Relaxed structures from a DFT study of MoN(PF3)2 adsorbed on Mo/N-terminated β-Mo2N(001)

They can include metastable forms and reference structures, such as a clean host or a free molecule. Learned potentials proposed many of the starting structures, and made any amorphous part.

A slab (F6Mo109N55P2), relaxed in rev-vdW-DF2 with the first 108 atoms held:
172
Lattice="12.7318 0 0 0 12.7318 0 0 0 27.5" pbc="T T F"
Mo 2.132 0 6
Mo 6.376 0 6
Mo 10.62 0 6
Mo 2.132 4.244 6
Mo 6.376 4.244 6
Mo 10.62 4.244 6
Mo 2.132 8.488 6
Mo 6.376 8.488 6
Mo 10.62 8.488 6
N 0.01 0 6.094
N 4.254 0 6.094
N 8.498 0 6.094
N 0.01 4.244 6.094
N 4.254 4.244 6.094
N 8.498 4.244 6.094
N 0.01 8.488 6.094
N 4.254 8.488 6.094
N 8.498 8.488 6.094
Mo 0.01 2.122 6.189
Mo 4.254 2.122 6.189
Mo 8.498 2.122 6.189
Mo 0.01 6.366 6.189
Mo 4.254 6.366 6.189
Mo 8.498 6.366 6.189
Mo 0.01 10.61 6.189
Mo 4.254 10.61 6.189
Mo 8.498 10.61 6.189
Mo 2.132 2.122 7.997
Mo 6.376 2.122 7.997
Mo 10.62 2.122 7.997
Mo 2.132 6.366 7.997
Mo 6.376 6.366 7.997
Mo 10.62 6.366 7.997
Mo 2.132 10.61 7.997
Mo 6.376 10.61 7.997
Mo 10.62 10.61 7.997
N 2.132 0 8.091
N 6.376 0 8.091
N 10.62 0 8.091
N 2.132 4.244 8.091
N 6.376 4.244 8.091
N 10.62 4.244 8.091
N 2.132 8.488 8.091
N 6.376 8.488 8.091
N 10.62 8.488 8.091
Mo 0.01 0 8.185
Mo 4.254 0 8.185
Mo 8.498 0 8.185
Mo 0.01 4.244 8.185
Mo 4.254 4.244 8.185
Mo 8.498 4.244 8.185
Mo 0.01 8.488 8.185
Mo 4.254 8.488 8.185
Mo 8.498 8.488 8.185
Mo 0.01 2.122 9.993
Mo 4.254 2.122 9.993
Mo 8.498 2.122 9.993
Mo 0.01 6.366 9.993
Mo 4.254 6.366 9.993
Mo 8.498 6.366 9.993
Mo 0.01 10.61 9.993
Mo 4.254 10.61 9.993
Mo 8.498 10.61 9.993
N 2.132 2.122 10.088
N 6.376 2.122 10.088
N 10.62 2.122 10.088
N 2.132 6.366 10.088
N 6.376 6.366 10.088
N 10.62 6.366 10.088
N 2.132 10.61 10.088
N 6.376 10.61 10.088
N 10.62 10.61 10.088
Mo 2.132 0 10.182
Mo 6.376 0 10.182
Mo 10.62 0 10.182
Mo 2.132 4.244 10.182
Mo 6.376 4.244 10.182
Mo 10.62 4.244 10.182
Mo 2.132 8.488 10.182
Mo 6.376 8.488 10.182
Mo 10.62 8.488 10.182
Mo 0.01 0 11.99
Mo 4.254 0 11.99
Mo 8.498 0 11.99
Mo 0.01 4.244 11.99
Mo 4.254 4.244 11.99
Mo 8.498 4.244 11.99
Mo 0.01 8.488 11.99
Mo 4.254 8.488 11.99
Mo 8.498 8.488 11.99
N 0.01 2.122 12.084
N 4.254 2.122 12.084
N 8.498 2.122 12.084
N 0.01 6.366 12.084
N 4.254 6.366 12.084
N 8.498 6.366 12.084
N 0.01 10.61 12.084
N 4.254 10.61 12.084
N 8.498 10.61 12.084
Mo 2.132 2.122 12.178
Mo 6.376 2.122 12.178
Mo 10.62 2.122 12.178
Mo 2.132 6.366 12.178
Mo 6.376 6.366 12.178
Mo 10.62 6.366 12.178
Mo 2.132 10.61 12.178
Mo 6.376 10.61 12.178
Mo 10.62 10.61 12.178
Mo 10.627 8.503 13.926
N 0.014 4.235 14.049
N 8.501 4.236 14.042
N 4.253 0.004 14.063
N 8.5 0.008 14.053
Mo 10.619 0.029 14.125
Mo 10.617 4.158 14.106
N 4.258 4.25 14.065
N 0.02 8.486 14.054
N 4.26 8.489 14.068
N 8.522 8.49 14.108
N 0.009 12.729 14.055
Mo 6.389 4.245 14.154
Mo 2.134 4.256 14.157
Mo 0.063 6.368 14.241
Mo 2.119 8.473 14.175
Mo 6.391 8.473 14.153
Mo 8.482 10.622 14.241
Mo 2.128 12.72 14.151
Mo 6.375 12.729 14.154
Mo 4.254 2.13 14.257
Mo 8.519 2.132 14.274
Mo 12.713 2.114 14.268
Mo 4.261 6.37 14.268
Mo 8.473 6.381 14.265
Mo 0.032 10.602 14.252
Mo 4.251 10.623 14.26
Mo 10.648 6.323 15.907
N 10.778 8.386 15.945
Mo 8.487 0.02 16.045
Mo 2.133 2.115 15.959
Mo 6.363 2.131 15.966
Mo 10.636 2.1 15.995
Mo 0.024 4.251 16.037
Mo 2.145 6.365 15.979
Mo 6.358 6.36 15.962
Mo 2.142 10.618 15.976
Mo 6.339 10.644 15.957
Mo 0.003 12.705 16.049
Mo 4.254 0.053 16.06
Mo 4.246 4.219 16.061
Mo 8.525 4.31 16.062
Mo 0.132 8.539 16.089
Mo 4.266 8.512 16.056
Mo 10.497 10.599 16.093
Mo 8.36 8.608 16.164
N 6.376 0.007 16.326
N 2.134 4.245 16.327
N 6.385 4.248 16.306
N 10.64 4.183 16.254
N 2.128 12.728 16.318
N 10.613 12.721 16.306
N 2.218 8.495 16.382
N 6.329 8.497 16.355
N 9.352 9.728 17.539
Mo 10.607 8.283 17.945
F 8.764 5.152 18.266
P 9.984 6.222 18.783
F 10.992 5.044 19.166
F 0.855 6.95 19.166
P 12.585 8.191 19.214
F 0.948 9.354 19.235
F 9.279 6.29 20.225
F 12.392 8.179 20.801

A slab (F6Mo109N55P2), relaxed in rev-vdW-DF2 with the first 108 atoms held:
172
Lattice="12.7318 0 0 0 12.7318 0 0 0 27.5" pbc="T T F"
Mo 2.132 0 6
Mo 6.376 0 6
Mo 10.62 0 6
Mo 2.132 4.244 6
Mo 6.376 4.244 6
Mo 10.62 4.244 6
Mo 2.132 8.488 6
Mo 6.376 8.488 6
Mo 10.62 8.488 6
N 0.01 0 6.094
N 4.254 0 6.094
N 8.498 0 6.094
N 0.01 4.244 6.094
N 4.254 4.244 6.094
N 8.498 4.244 6.094
N 0.01 8.488 6.094
N 4.254 8.488 6.094
N 8.498 8.488 6.094
Mo 0.01 2.122 6.189
Mo 4.254 2.122 6.189
Mo 8.498 2.122 6.189
Mo 0.01 6.366 6.189
Mo 4.254 6.366 6.189
Mo 8.498 6.366 6.189
Mo 0.01 10.61 6.189
Mo 4.254 10.61 6.189
Mo 8.498 10.61 6.189
Mo 2.132 2.122 7.997
Mo 6.376 2.122 7.997
Mo 10.62 2.122 7.997
Mo 2.132 6.366 7.997
Mo 6.376 6.366 7.997
Mo 10.62 6.366 7.997
Mo 2.132 10.61 7.997
Mo 6.376 10.61 7.997
Mo 10.62 10.61 7.997
N 2.132 0 8.091
N 6.376 0 8.091
N 10.62 0 8.091
N 2.132 4.244 8.091
N 6.376 4.244 8.091
N 10.62 4.244 8.091
N 2.132 8.488 8.091
N 6.376 8.488 8.091
N 10.62 8.488 8.091
Mo 0.01 0 8.185
Mo 4.254 0 8.185
Mo 8.498 0 8.185
Mo 0.01 4.244 8.185
Mo 4.254 4.244 8.185
Mo 8.498 4.244 8.185
Mo 0.01 8.488 8.185
Mo 4.254 8.488 8.185
Mo 8.498 8.488 8.185
Mo 0.01 2.122 9.993
Mo 4.254 2.122 9.993
Mo 8.498 2.122 9.993
Mo 0.01 6.366 9.993
Mo 4.254 6.366 9.993
Mo 8.498 6.366 9.993
Mo 0.01 10.61 9.993
Mo 4.254 10.61 9.993
Mo 8.498 10.61 9.993
N 2.132 2.122 10.088
N 6.376 2.122 10.088
N 10.62 2.122 10.088
N 2.132 6.366 10.088
N 6.376 6.366 10.088
N 10.62 6.366 10.088
N 2.132 10.61 10.088
N 6.376 10.61 10.088
N 10.62 10.61 10.088
Mo 2.132 0 10.182
Mo 6.376 0 10.182
Mo 10.62 0 10.182
Mo 2.132 4.244 10.182
Mo 6.376 4.244 10.182
Mo 10.62 4.244 10.182
Mo 2.132 8.488 10.182
Mo 6.376 8.488 10.182
Mo 10.62 8.488 10.182
Mo 0.01 0 11.99
Mo 4.254 0 11.99
Mo 8.498 0 11.99
Mo 0.01 4.244 11.99
Mo 4.254 4.244 11.99
Mo 8.498 4.244 11.99
Mo 0.01 8.488 11.99
Mo 4.254 8.488 11.99
Mo 8.498 8.488 11.99
N 0.01 2.122 12.084
N 4.254 2.122 12.084
N 8.498 2.122 12.084
N 0.01 6.366 12.084
N 4.254 6.366 12.084
N 8.498 6.366 12.084
N 0.01 10.61 12.084
N 4.254 10.61 12.084
N 8.498 10.61 12.084
Mo 2.132 2.122 12.178
Mo 6.376 2.122 12.178
Mo 10.62 2.122 12.178
Mo 2.132 6.366 12.178
Mo 6.376 6.366 12.178
Mo 10.62 6.366 12.178
Mo 2.132 10.61 12.178
Mo 6.376 10.61 12.178
Mo 10.62 10.61 12.178
N 8.5 0.003 14.026
N 0.011 8.499 14.044
N 0.006 0 14.063
N 4.259 -0.001 14.054
Mo 6.39 0.026 14.137
N 0.014 4.244 14.056
Mo 2.134 4.237 14.145
N 4.257 4.247 14.057
Mo 6.376 4.239 14.146
N 8.503 4.247 14.051
Mo 10.625 4.219 14.145
N 4.253 8.489 14.059
Mo 6.41 8.459 14.141
N 8.504 8.485 14.072
Mo 10.618 8.513 14.078
Mo 10.605 12.695 14.15
Mo 8.49 2.138 14.247
Mo 2.126 8.496 14.16
Mo 0.056 10.609 14.249
Mo 4.172 10.616 14.233
Mo 8.536 10.619 14.238
Mo 2.13 12.717 14.154
Mo 4.256 2.125 14.26
Mo 12.727 2.121 14.265
Mo 0.009 6.366 14.253
Mo 4.278 6.373 14.262
Mo 8.487 6.374 14.258
Mo 10.637 6.332 15.946
Mo 2.12 2.125 15.964
Mo 6.361 2.127 15.977
Mo 10.631 2.126 15.979
Mo 8.501 4.254 16.04
Mo 2.13 6.356 15.96
Mo 6.37 6.362 15.974
Mo 0.088 8.47 16.045
Mo 2.115 10.609 15.973
Mo 6.343 10.624 15.952
Mo 0.025 0.007 16.059
Mo 4.214 0.024 16.05
Mo 8.559 0.043 16.082
Mo 4.265 4.243 16.053
Mo 0.01 4.268 16.053
N 10.712 8.375 16.142
Mo 4.258 8.503 16.051
Mo 8.48 8.62 16.148
Mo 10.492 10.543 16.125
N 6.34 0.049 16.271
N 10.685 0.029 16.297
N 2.138 4.242 16.305
N 6.384 4.24 16.32
N 10.616 4.221 16.322
N 6.342 8.428 16.29
N 2.174 8.488 16.349
N 2.126 12.728 16.34
N 9.296 9.772 17.703
Mo 7.989 11.042 17.904
F 5.104 9.377 19.009
F 4.834 11.779 19.089
F 9.787 0.986 19.229
P 6.002 10.692 19.155
P 8.416 0.18 19.294
F 7.408 1.411 19.298
F 6.087 10.594 20.738
F 8.47 12.702 20.87

A slab (F6Mo109N55P2), relaxed in rev-vdW-DF2 with the first 108 atoms held:
172
Lattice="12.7318 0 0 0 12.7318 0 0 0 27.5" pbc="T T F"
Mo 2.132 0 6
Mo 6.376 0 6
Mo 10.62 0 6
Mo 2.132 4.244 6
Mo 6.376 4.244 6
Mo 10.62 4.244 6
Mo 2.132 8.488 6
Mo 6.376 8.488 6
Mo 10.62 8.488 6
N 0.01 0 6.094
N 4.254 0 6.094
N 8.498 0 6.094
N 0.01 4.244 6.094
N 4.254 4.244 6.094
N 8.498 4.244 6.094
N 0.01 8.488 6.094
N 4.254 8.488 6.094
N 8.498 8.488 6.094
Mo 0.01 2.122 6.189
Mo 4.254 2.122 6.189
Mo 8.498 2.122 6.189
Mo 0.01 6.366 6.189
Mo 4.254 6.366 6.189
Mo 8.498 6.366 6.189
Mo 0.01 10.61 6.189
Mo 4.254 10.61 6.189
Mo 8.498 10.61 6.189
Mo 2.132 2.122 7.997
Mo 6.376 2.122 7.997
Mo 10.62 2.122 7.997
Mo 2.132 6.366 7.997
Mo 6.376 6.366 7.997
Mo 10.62 6.366 7.997
Mo 2.132 10.61 7.997
Mo 6.376 10.61 7.997
Mo 10.62 10.61 7.997
N 2.132 0 8.091
N 6.376 0 8.091
N 10.62 0 8.091
N 2.132 4.244 8.091
N 6.376 4.244 8.091
N 10.62 4.244 8.091
N 2.132 8.488 8.091
N 6.376 8.488 8.091
N 10.62 8.488 8.091
Mo 0.01 0 8.185
Mo 4.254 0 8.185
Mo 8.498 0 8.185
Mo 0.01 4.244 8.185
Mo 4.254 4.244 8.185
Mo 8.498 4.244 8.185
Mo 0.01 8.488 8.185
Mo 4.254 8.488 8.185
Mo 8.498 8.488 8.185
Mo 0.01 2.122 9.993
Mo 4.254 2.122 9.993
Mo 8.498 2.122 9.993
Mo 0.01 6.366 9.993
Mo 4.254 6.366 9.993
Mo 8.498 6.366 9.993
Mo 0.01 10.61 9.993
Mo 4.254 10.61 9.993
Mo 8.498 10.61 9.993
N 2.132 2.122 10.088
N 6.376 2.122 10.088
N 10.62 2.122 10.088
N 2.132 6.366 10.088
N 6.376 6.366 10.088
N 10.62 6.366 10.088
N 2.132 10.61 10.088
N 6.376 10.61 10.088
N 10.62 10.61 10.088
Mo 2.132 0 10.182
Mo 6.376 0 10.182
Mo 10.62 0 10.182
Mo 2.132 4.244 10.182
Mo 6.376 4.244 10.182
Mo 10.62 4.244 10.182
Mo 2.132 8.488 10.182
Mo 6.376 8.488 10.182
Mo 10.62 8.488 10.182
Mo 0.01 0 11.99
Mo 4.254 0 11.99
Mo 8.498 0 11.99
Mo 0.01 4.244 11.99
Mo 4.254 4.244 11.99
Mo 8.498 4.244 11.99
Mo 0.01 8.488 11.99
Mo 4.254 8.488 11.99
Mo 8.498 8.488 11.99
N 0.01 2.122 12.084
N 4.254 2.122 12.084
N 8.498 2.122 12.084
N 0.01 6.366 12.084
N 4.254 6.366 12.084
N 8.498 6.366 12.084
N 0.01 10.61 12.084
N 4.254 10.61 12.084
N 8.498 10.61 12.084
Mo 2.132 2.122 12.178
Mo 6.376 2.122 12.178
Mo 10.62 2.122 12.178
Mo 2.132 6.366 12.178
Mo 6.376 6.366 12.178
Mo 10.62 6.366 12.178
Mo 2.132 10.61 12.178
Mo 6.376 10.61 12.178
Mo 10.62 10.61 12.178
N 0.011 0.011 14.045
N 8.5 4.247 14.026
N 4.253 0.001 14.059
Mo 10.617 0.026 14.08
N 0.006 4.244 14.063
N 4.26 4.242 14.054
Mo 6.39 4.27 14.135
N 0.013 8.488 14.056
Mo 2.134 8.481 14.144
N 4.257 8.49 14.057
Mo 6.376 8.482 14.145
N 8.502 8.491 14.051
Mo 10.625 8.463 14.145
Mo 6.41 12.702 14.139
N 8.504 12.729 14.072
Mo 2.126 0.008 14.159
Mo 0.057 2.12 14.249
Mo 4.173 2.128 14.233
Mo 8.536 2.131 14.238
Mo 2.131 4.228 14.154
Mo 10.605 4.205 14.15
Mo 8.489 6.382 14.247
Mo 4.256 6.369 14.26
Mo 12.727 6.365 14.265
Mo 0.009 10.61 14.253
Mo 4.278 10.617 14.262
Mo 8.487 10.617 14.257
Mo 10.637 10.575 15.946
Mo 2.115 2.12 15.973
Mo 6.344 2.137 15.952
Mo 4.213 4.269 16.05
Mo 2.119 6.369 15.965
Mo 6.361 6.372 15.977
Mo 10.63 6.37 15.978
Mo 8.501 8.498 16.04
Mo 2.13 10.6 15.96
Mo 6.37 10.606 15.973
Mo 0.089 12.715 16.045
Mo 4.259 0.017 16.051
Mo 8.482 0.132 16.148
Mo 10.491 2.054 16.128
Mo 0.024 4.251 16.06
Mo 8.56 4.286 16.082
Mo 0.01 8.512 16.053
Mo 4.265 8.488 16.053
N 10.714 12.619 16.144
N 2.175 0.001 16.349
N 2.125 4.24 16.339
N 6.34 4.293 16.268
N 10.685 4.273 16.298
N 2.139 8.486 16.305
N 6.384 8.484 16.32
N 10.617 8.465 16.322
N 6.343 12.672 16.288
N 9.295 1.281 17.705
Mo 7.988 2.552 17.902
F 5.095 0.885 18.985
P 5.993 2.199 19.139
F 4.826 3.286 19.065
F 9.772 5.238 19.229
P 8.404 4.426 19.292
F 7.39 5.653 19.286
F 6.062 2.099 20.724
F 8.451 4.224 20.869

A slab (F6Mo109N55P2), relaxed in rev-vdW-DF2 with the first 108 atoms held:
172
Lattice="12.7318 0 0 0 12.7318 0 0 0 27.5" pbc="T T F"
Mo 2.132 0 6
Mo 6.376 0 6
Mo 10.62 0 6
Mo 2.132 4.244 6
Mo 6.376 4.244 6
Mo 10.62 4.244 6
Mo 2.132 8.488 6
Mo 6.376 8.488 6
Mo 10.62 8.488 6
N 0.01 0 6.094
N 4.254 0 6.094
N 8.498 0 6.094
N 0.01 4.244 6.094
N 4.254 4.244 6.094
N 8.498 4.244 6.094
N 0.01 8.488 6.094
N 4.254 8.488 6.094
N 8.498 8.488 6.094
Mo 0.01 2.122 6.189
Mo 4.254 2.122 6.189
Mo 8.498 2.122 6.189
Mo 0.01 6.366 6.189
Mo 4.254 6.366 6.189
Mo 8.498 6.366 6.189
Mo 0.01 10.61 6.189
Mo 4.254 10.61 6.189
Mo 8.498 10.61 6.189
Mo 2.132 2.122 7.997
Mo 6.376 2.122 7.997
Mo 10.62 2.122 7.997
Mo 2.132 6.366 7.997
Mo 6.376 6.366 7.997
Mo 10.62 6.366 7.997
Mo 2.132 10.61 7.997
Mo 6.376 10.61 7.997
Mo 10.62 10.61 7.997
N 2.132 0 8.091
N 6.376 0 8.091
N 10.62 0 8.091
N 2.132 4.244 8.091
N 6.376 4.244 8.091
N 10.62 4.244 8.091
N 2.132 8.488 8.091
N 6.376 8.488 8.091
N 10.62 8.488 8.091
Mo 0.01 0 8.185
Mo 4.254 0 8.185
Mo 8.498 0 8.185
Mo 0.01 4.244 8.185
Mo 4.254 4.244 8.185
Mo 8.498 4.244 8.185
Mo 0.01 8.488 8.185
Mo 4.254 8.488 8.185
Mo 8.498 8.488 8.185
Mo 0.01 2.122 9.993
Mo 4.254 2.122 9.993
Mo 8.498 2.122 9.993
Mo 0.01 6.366 9.993
Mo 4.254 6.366 9.993
Mo 8.498 6.366 9.993
Mo 0.01 10.61 9.993
Mo 4.254 10.61 9.993
Mo 8.498 10.61 9.993
N 2.132 2.122 10.088
N 6.376 2.122 10.088
N 10.62 2.122 10.088
N 2.132 6.366 10.088
N 6.376 6.366 10.088
N 10.62 6.366 10.088
N 2.132 10.61 10.088
N 6.376 10.61 10.088
N 10.62 10.61 10.088
Mo 2.132 0 10.182
Mo 6.376 0 10.182
Mo 10.62 0 10.182
Mo 2.132 4.244 10.182
Mo 6.376 4.244 10.182
Mo 10.62 4.244 10.182
Mo 2.132 8.488 10.182
Mo 6.376 8.488 10.182
Mo 10.62 8.488 10.182
Mo 0.01 0 11.99
Mo 4.254 0 11.99
Mo 8.498 0 11.99
Mo 0.01 4.244 11.99
Mo 4.254 4.244 11.99
Mo 8.498 4.244 11.99
Mo 0.01 8.488 11.99
Mo 4.254 8.488 11.99
Mo 8.498 8.488 11.99
N 0.01 2.122 12.084
N 4.254 2.122 12.084
N 8.498 2.122 12.084
N 0.01 6.366 12.084
N 4.254 6.366 12.084
N 8.498 6.366 12.084
N 0.01 10.61 12.084
N 4.254 10.61 12.084
N 8.498 10.61 12.084
Mo 2.132 2.122 12.178
Mo 6.376 2.122 12.178
Mo 10.62 2.122 12.178
Mo 2.132 6.366 12.178
Mo 6.376 6.366 12.178
Mo 10.62 6.366 12.178
Mo 2.132 10.61 12.178
Mo 6.376 10.61 12.178
Mo 10.62 10.61 12.178
N 4.253 0.009 14.044
N 0.015 4.257 14.027
N 8.502 4.252 14.035
Mo 10.616 4.293 13.966
Mo 2.118 0.024 14.113
N 8.499 -0.001 14.057
N 4.258 4.244 14.068
Mo 2.136 8.445 14.145
N 0.011 8.485 14.053
N 4.258 8.485 14.057
Mo 6.381 8.485 14.149
N 8.501 8.494 14.066
N 0.014 12.725 14.073
Mo 10.65 12.694 14.132
Mo 6.387 0.006 14.159
Mo 0.057 2.129 14.231
Mo 4.329 2.112 14.23
Mo 8.418 2.132 14.235
Mo 2.105 4.25 14.157
Mo 6.395 4.235 14.165
Mo 10.616 8.486 14.164
Mo 4.269 10.606 14.249
Mo 0.012 6.365 14.263
Mo 4.227 6.357 14.265
Mo 8.503 6.362 14.274
Mo 8.538 10.63 14.281
Mo 12.725 10.613 14.265
Mo 10.627 2.183 15.936
Mo 2.15 10.552 15.944
Mo 6.314 2.111 15.961
N 10.552 4.291 16.017
Mo 2.136 6.345 15.986
Mo 10.627 6.345 15.968
Mo 6.354 6.37 15.963
Mo 0.006 8.506 16.042
Mo 6.381 10.6 15.966
Mo 10.639 10.608 15.984
Mo 4.315 12.695 16.042
Mo 8.537 0.083 16.08
Mo 2.08 2.038 16.124
Mo 0.02 4.192 16.081
Mo 4.209 4.232 16.057
Mo 8.398 4.213 16.066
Mo 4.252 8.508 16.052
Mo 8.503 8.489 16.059
Mo 0.048 0.147 16.153
N 2.235 12.58 16.193
N 2.124 4.231 16.335
N 6.3 4.234 16.336
N 2.125 8.436 16.321
N 6.376 8.484 16.313
N 10.621 8.483 16.333
N 6.425 12.73 16.327
N 10.636 12.683 16.254
N 0.928 1.511 17.611
Mo 12.032 2.399 18.074
F 8.584 3.576 18.214
F 8.752 1.085 18.311
F 10.983 5.754 18.398
P 9.815 2.373 18.655
P 11.947 4.508 18.988
F 0.517 5.443 19.118
F 9.247 2.431 20.151
F 11.444 4.773 20.48
